Relaxed surfaces of Ba5Bi3O (I4/mcm)

Miller indices refer to the conventional cell with roughly a = 9.4 Å, c = 16.3 Å. A slab's termination, or an adsorbate's site, needn't be the most stable one. Unless it was free, the lattice is the bulk crystal's, which may come from another functional.

A (310) slab (40 Ba, 24 Bi and 8 O atoms), relaxed in r2SCAN+rVV10 with the first 20 atoms held:
72
Lattice="15.9516 0 0 -7.9758 14.7071 0 0 0 28.1685" pbc="T T F"
O -3.989 10.302 12.614
O 3.989 10.302 12.614
Bi 0 11.919 13.422
Ba -5.523 12.077 13.501
Ba 5.523 12.077 13.501
Ba 2.455 2.366 13.781
Ba 13.497 2.366 13.781
Bi 7.976 2.288 13.936
Ba 0 5.891 14.084
Bi 3.988 5.891 14.084
Ba 7.976 5.891 14.084
Bi 11.964 5.891 14.084
Bi 7.976 9.494 14.233
Ba -2.455 9.416 14.388
Ba 2.455 9.416 14.388
Ba -2.452 14.412 14.668
Ba 2.452 14.412 14.668
Bi 7.976 14.57 14.747
O 3.989 1.479 15.554
O 11.963 1.479 15.554
Ba 5.259 5.415 7.951
Ba 10.693 5.415 7.951
Ba 0 8.115 8.158
Bi 0 4.492 8.295
Ba 7.976 9.117 8.313
Bi -3.935 8.558 8.477
Bi 3.935 8.558 8.477
Bi 7.976 3.209 8.911
Ba 2.734 2.286 8.963
Ba 13.218 2.286 8.963
O 3.991 4.213 9.65
O 11.961 4.213 9.65
Bi 7.976 5.987 10.293
Ba -2.41 6.037 10.647
Ba 2.41 6.037 10.647
Ba -2.639 11.106 10.776
Ba 2.639 11.106 10.776
Bi 0 3.311 11.131
Bi 7.976 10.941 11.091
Ba 7.976 0.024 11.195
Bi 4.072 0.042 11.333
Bi 11.88 0.042 11.333
Ba 7.976 14.391 11.285
Ba 5.545 3.495 11.505
Ba 10.407 3.495 11.505
Bi 0 8.482 11.59
Ba 5.482 8.475 11.746
Ba 10.469 8.475 11.746
Ba 5.462 3.374 16.408
Ba 10.489 3.374 16.408
Bi 0 3.363 16.517
Ba 5.591 8.259 16.614
Ba 10.361 8.259 16.614
Bi 7.976 1.034 16.798
Bi -4.067 11.821 16.813
Bi 4.067 11.821 16.813
Ba 0 12.119 16.879
Bi 0 8.55 16.98
Ba 7.976 11.658 17.051
Ba 2.485 0.651 17.232
Ba 13.467 0.651 17.232
Bi 7.976 5.713 17.603
Ba -2.23 5.812 17.785
Ba 2.23 5.812 17.785
O 4.08 7.487 18.573
O 11.872 7.487 18.573
Ba -2.948 9.549 19.247
Ba 2.948 9.549 19.247
Bi 7.976 8.919 19.374
Bi 0 7.733 19.928
Ba 5.623 6.402 20.045
Ba 10.328 6.402 20.045

A (312) slab (40 Ba, 24 Bi and 8 O atoms, net moment 2 μB), relaxed in r2SCAN+rVV10 with the first 28 atoms held:
72
Lattice="10.336 0 0 -3.9461 24.1835 0 0 0 26.8389" pbc="T T F"
Ba 4.38 17.719 11.476
Ba 1.457 13.668 11.738
Bi 2.091 10.091 11.903
O 0.987 1.11 12.04
Ba 0 7.157 12.04
O -0.987 13.203 12.039
Ba -1.973 19.249 12.04
Bi 8.245 4.223 12.176
Ba 8.879 0.645 12.342
Ba 2.01 20.778 12.603
Bi 5.215 0.154 12.66
Ba -2.171 15.102 13.173
Bi 3.077 5.029 13.419
Ba 5.246 11.048 13.437
Ba -1.065 11.101 13.402
Bi 1.104 17.12 13.419
Ba 6.353 7.047 13.666
Ba 2.171 1.371 14.236
Bi -1.033 21.995 14.179
Ba 5.639 21.504 14.497
Bi 6.272 17.926 14.663
Ba 6.155 2.9 14.799
O 5.169 8.945 14.8
Ba 4.181 14.992 14.799
O 3.194 21.038 14.799
Bi 2.091 12.058 14.936
Ba 2.724 8.48 15.101
Ba -0.198 4.43 15.363
Ba 4.218 15.468 8.239
Ba 3.589 19.663 8.244
Bi 1.369 13.354 8.252
Bi 0.979 6.523 8.792
Ba 7.662 6.089 8.942
Ba 0.135 9.858 8.859
O 3.176 17.48 9.145
Bi 0.449 20.697 9.337
Ba 4.155 11.397 9.435
Ba 0.616 17.101 9.449
Bi 8.182 2.591 9.502
Ba 2.62 23.441 9.552
O 5.489 5.612 9.807
Ba -2.002 13.094 9.816
Bi 7.321 16.551 9.898
Ba 3.937 7.292 10.411
Bi 7.266 9.464 10.646
Ba 1 3.339 10.733
Ba 5.057 3.509 10.724
Bi 5.259 21.369 10.877
Ba -1.901 23.256 10.935
Bi 5.16 14.141 11.373
Bi -0.979 8.008 15.466
Ba 2.136 23.076 15.904
Bi 9.259 0.78 15.962
Ba -0.876 18.64 16.115
Ba 3.181 18.81 16.106
Bi 7.252 12.685 16.193
Ba 0.244 14.857 16.428
Bi 7.197 5.598 16.941
Ba 6.183 9.055 17.023
O -1.308 16.537 17.031
Bi 6.335 19.558 17.337
Ba -2.385 22.891 17.287
Ba 3.565 5.048 17.39
Ba 0.026 10.752 17.404
Bi 3.733 1.452 17.502
O 1.006 4.669 17.694
Ba 6.855 16.059 17.897
Ba 4.046 12.29 17.979
Bi 3.203 15.626 18.047
Ba 0.592 2.485 18.594
Ba -0.037 6.681 18.6
Bi 2.812 8.795 18.587

A (312) slab (40 Ba, 24 Bi and 8 O atoms, net moment 2 μB), relaxed in r2SCAN+rVV10 with the first 29 atoms held:
72
Lattice="10.336 0 0 -3.9461 24.1835 0 0 0 27.6551" pbc="T T F"
Ba 7.612 12.99 11.738
Bi 8.245 9.413 11.903
O 7.142 0.432 12.04
Ba 6.155 6.479 12.04
O 5.167 12.525 12.039
Ba 4.181 18.57 12.04
Bi 4.064 3.544 12.176
Ba 0.751 24.151 12.342
Ba -2.171 20.1 12.603
Bi -2.913 23.659 12.66
Ba 3.983 14.423 13.173
Bi 9.232 4.35 13.419
Ba 1.065 10.37 13.437
Ba 5.09 10.423 13.402
Bi 7.259 16.442 13.419
Ba 2.171 6.369 13.666
Ba 8.326 0.693 14.236
Bi 5.121 21.316 14.179
Ba 1.457 20.825 14.497
Bi 2.091 17.248 14.663
Ba 1.973 2.222 14.799
O 0.987 8.267 14.8
Ba 0 14.314 14.799
O -0.987 20.36 14.799
Bi 8.245 11.379 14.936
Ba 8.879 7.802 15.101
Ba 5.956 3.751 15.363
Bi 5.215 7.311 15.42
Ba -2.171 22.258 15.933
Ba -0.028 14.882 8.129
Bi 7.452 13.071 8.234
Ba -0.686 19.031 8.261
Ba 3.251 5.45 8.996
Ba -0.533 10.701 9.185
O -1.059 16.854 9.174
Bi 4.121 2.012 9.438
Bi 6.526 19.998 9.365
Ba 6.734 16.395 9.454
Ba -1.644 22.807 9.546
O 1.107 4.902 9.658
Ba 4.309 12.022 9.791
Bi 2.979 15.588 9.966
Ba -0.149 6.68 10.645
Ba 0.913 2.731 10.726
Ba 7.267 2.475 10.81
Bi 2.969 8.569 10.805
Bi 1.055 20.672 10.865
Ba 4.314 22.571 10.897
Bi 1.083 13.479 11.23
Ba 0.073 17.006 11.511
Bi 5.081 0.071 15.94
Ba 5.271 18.095 16.043
Bi 3.023 12.155 16.113
Ba -1.068 18.229 16.129
Ba 6.365 14.151 16.359
Bi 3.035 4.94 16.938
Ba 2.037 8.403 16.996
Ba 3.859 22.162 17.324
Ba -0.605 4.396 17.438
Bi 2.122 18.828 17.362
Bi 9.874 0.818 17.467
Ba 6.279 10.295 17.593
O 5.18 16.094 17.621
O 7.161 4.011 17.689
Ba 2.78 15.38 17.872
Ba -0.258 11.547 18.056
Bi -0.964 15.152 18.168
Ba 6.729 1.81 18.563
Ba 6.139 6.039 18.573
Bi -1.296 8.047 18.565
Bi 7.451 13.193 19.592
Ba 6.523 16.497 19.568

A (102) slab (80 Ba, 48 Bi and 16 O atoms), relaxed in r2SCAN+rVV10 with the first 64 atoms held:
144
Lattice="18.5999 0 0 0.0107 24.5033 0 0 0 26.7825" pbc="T T F"
Ba 1.394 2.325 10.927
Ba 10.694 2.325 10.927
Bi 8.018 18.211 11.045
Bi 17.318 18.211 11.045
Ba 3.241 9.049 11.625
Ba 12.541 9.049 11.625
Ba 6.052 21.303 11.627
Ba 15.352 21.303 11.627
Ba 4.642 4.988 11.878
Ba 13.942 4.988 11.878
O 4.645 11.113 11.877
Bi 9.295 11.113 11.878
O 13.945 11.113 11.877
Bi 18.595 11.113 11.878
Ba 4.647 17.239 11.878
Ba 13.947 17.239 11.878
O 4.65 23.366 11.879
Bi 9.3 23.365 11.878
O 13.95 23.366 11.879
Bi 18.6 23.365 11.878
Ba 6.043 0.926 12.13
Ba 15.343 0.926 12.13
Ba 3.243 13.176 12.128
Ba 12.543 13.176 12.128
Bi 8.014 4.018 12.709
Bi 17.314 4.018 12.709
Bi 1.276 16.268 12.711
Bi 10.576 16.268 12.711
Ba 7.89 7.65 12.828
Ba 17.19 7.65 12.828
Ba 1.401 19.9 12.826
Ba 10.701 19.9 12.826
Ba 6.046 11.047 13.954
Ba 15.346 11.047 13.954
Ba 3.247 23.3 13.956
Ba 12.547 23.3 13.956
Bi 3.36 2.429 14.072
Bi 12.66 2.429 14.072
Bi 5.923 14.679 14.073
Bi 15.223 14.679 14.073
Ba 1.394 5.521 14.654
Ba 10.694 5.521 14.654
Ba 7.894 17.771 14.652
Ba 17.194 17.771 14.652
Ba 9.289 1.458 14.905
Ba 18.589 1.458 14.905
Bi 4.642 7.584 14.905
O 9.292 7.584 14.906
Bi 13.942 7.584 14.905
O 18.592 7.584 14.906
Ba 9.295 13.71 14.905
Ba 18.595 13.71 14.905
Bi 4.647 19.835 14.905
O 9.297 19.835 14.904
Bi 13.947 19.835 14.905
O 18.597 19.835 14.904
Ba 1.395 9.648 15.157
Ba 10.695 9.648 15.157
Ba 7.896 21.898 15.155
Ba 17.196 21.898 15.155
Bi 5.918 0.486 15.738
Bi 15.218 0.486 15.738
Ba 3.243 16.372 15.855
Ba 12.543 16.372 15.855
Bi 3.23 9.348 8.033
Bi 12.53 9.348 8.033
Bi 6.111 21.593 8.047
Bi 15.411 21.593 8.047
Ba 3.443 5.78 8.088
Ba 12.743 5.78 8.088
Ba 5.918 18.038 8.127
Ba 15.218 18.038 8.127
Ba 1.805 12.748 8.263
Ba 11.105 12.748 8.263
Ba 7.655 0.458 8.453
Ba 16.955 0.458 8.453
O 0.464 14.504 9.019
O 9.764 14.504 9.019
O 8.958 2.255 9.148
O 18.258 2.255 9.148
Bi 4.681 14.75 9.144
Bi 13.981 14.75 9.144
Bi 4.676 2.489 9.15
Bi 13.976 2.489 9.15
Ba 7.776 4.35 9.186
Ba 17.076 4.35 9.186
Ba 9.299 8.73 9.157
Ba 18.599 8.73 9.157
Ba 1.589 16.629 9.177
Ba 10.889 16.629 9.177
Ba 0.013 20.936 9.204
Ba 9.313 20.936 9.204
Bi 5.956 7.601 9.612
Bi 15.256 7.601 9.612
Bi 3.365 19.854 9.605
Bi 12.665 19.854 9.605
Ba 5.823 11.224 9.724
Ba 15.123 11.224 9.724
Ba 3.499 23.489 9.702
Ba 12.799 23.489 9.702
Ba 8.042 14.493 10.766
Ba 17.342 14.493 10.766
Bi 1.279 5.99 10.913
Bi 10.578 5.99 10.913
Bi 3.358 12.707 15.869
Bi 12.658 12.707 15.869
Ba 5.895 4.204 16.017
Ba 15.195 4.204 16.017
Ba 8.114 7.474 17.058
Ba 17.414 7.474 17.058
Ba 1.149 19.711 17.08
Ba 10.449 19.711 17.08
Bi 7.981 11.096 17.17
Bi 17.281 11.096 17.17
Bi 1.283 23.347 17.177
Bi 10.583 23.347 17.177
Ba 3.048 2.068 17.605
Ba 12.348 2.068 17.605
Bi 9.255 3.948 17.638
Bi 18.555 3.948 17.638
Ba 4.637 9.967 17.626
Ba 13.937 9.967 17.626
Ba 6.161 14.347 17.597
Ba 15.461 14.347 17.597
Bi 9.261 16.208 17.632
Bi 18.561 16.208 17.632
O 4.979 16.442 17.635
O 14.279 16.442 17.635
Ba 4.634 22.265 17.579
Ba 13.934 22.265 17.579
O 4.173 4.193 17.764
O 13.473 4.193 17.764
Ba 6.281 18.239 18.329
Ba 15.581 18.239 18.329
Ba 2.831 5.95 18.52
Ba 12.131 5.95 18.52
Ba 8.018 0.659 18.656
Ba 17.318 0.659 18.656
Bi 1.407 9.349 18.75
Bi 10.707 9.349 18.75
Ba 1.194 12.917 18.694
Ba 10.494 12.917 18.694
Bi 7.836 21.607 18.736
Bi 17.136 21.607 18.736
